Relaxed surfaces of CdCaO2 (P4/mmm)

Miller indices refer to the conventional cell with roughly a = 3.3 Å, c = 4.7 Å. A slab's termination, or an adsorbate's site, needn't be the most stable one. Unless it was free, the lattice is the bulk crystal's, which may come from another functional.

A (110) slab (7 Ca, 7 Cd and 14 O atoms), relaxed in r2SCAN+rVV10:
28
Lattice="4.7203 0 0 0 4.7316 0 0 0 29.2147" pbc="T T F"
O 2.36 0 7.533
O 0 2.366 7.535
Ca 2.36 2.366 7.483
Cd 0 0 7.587
O 2.36 2.366 9.843
O 0 0 9.905
Ca 2.36 0 9.882
Cd 0 2.366 9.87
Cd 0 0 12.25
O 2.36 0 12.245
O 0 2.366 12.241
Ca 2.36 2.366 12.236
O 0 0 14.607
Ca 2.36 0 14.607
Cd 0 2.366 14.607
O 2.36 2.366 14.607
Cd 0 0 16.965
O 2.36 0 16.969
O 0 2.366 16.974
Ca 2.36 2.366 16.979
O 0 0 19.31
Ca 2.36 0 19.333
Cd 0 2.366 19.345
O 2.36 2.366 19.371
Cd 0 0 21.628
O 2.36 0 21.681
O 0 2.366 21.68
Ca 2.36 2.366 21.732

A (001) slab (3 Ca, 3 Cd and 6 O atoms), relaxed in r2SCAN+rVV10 with the first 4 atoms held:
12
Lattice="3.3457 0 0 0 3.3457 0 0 0 26.8208" pbc="T T F"
Cd 0 0 12.23
O 1.673 1.673 12.23
O 0 0 14.59
Ca 1.673 1.673 14.59
Cd 0 0 7.508
O 1.673 1.673 7.502
O 0 0 9.869
Ca 1.673 1.673 9.869
O 1.673 1.673 16.948
Cd 0 0 16.953
O 0 0 19.284
Ca 1.673 1.673 19.25

A (110) slab (10 Ca, 10 Cd and 20 O atoms), relaxed in r2SCAN+rVV10 with the first 8 atoms held:
40
Lattice="4.7203 0 0 0 4.7316 0 0 0 36.3121" pbc="T T F"
Cd 0 0 16.973
O 2.36 0 16.973
O 0 2.366 16.973
Ca 2.36 2.366 16.973
O 0 0 19.339
Ca 2.36 0 19.339
Cd 0 2.366 19.339
O 2.36 2.366 19.339
O 2.36 0 7.529
O 0 2.366 7.53
Ca 2.36 2.366 7.481
Cd 0 0 7.582
O 2.36 2.366 9.841
O 0 0 9.903
Ca 2.36 0 9.88
Cd 0 2.366 9.868
Cd 0 0 12.25
O 2.36 0 12.244
O 0 2.366 12.239
Ca 2.36 2.366 12.233
O 0 0 14.609
Ca 2.36 0 14.607
Cd 0 2.366 14.606
O 2.36 2.366 14.603
Cd 0 0 21.706
O 2.36 0 21.709
O 0 2.366 21.703
Ca 2.36 2.366 21.705
O 0 0 24.073
Ca 2.36 0 24.079
Cd 0 2.366 24.062
O 2.36 2.366 24.068
Cd 0 0 26.444
O 0 2.366 26.409
Ca 2.36 2.366 26.432
O 2.36 0 26.471
Cd 0 2.366 28.73
O 0 0 28.782
Ca 2.36 0 28.831
O 2.36 2.366 28.783
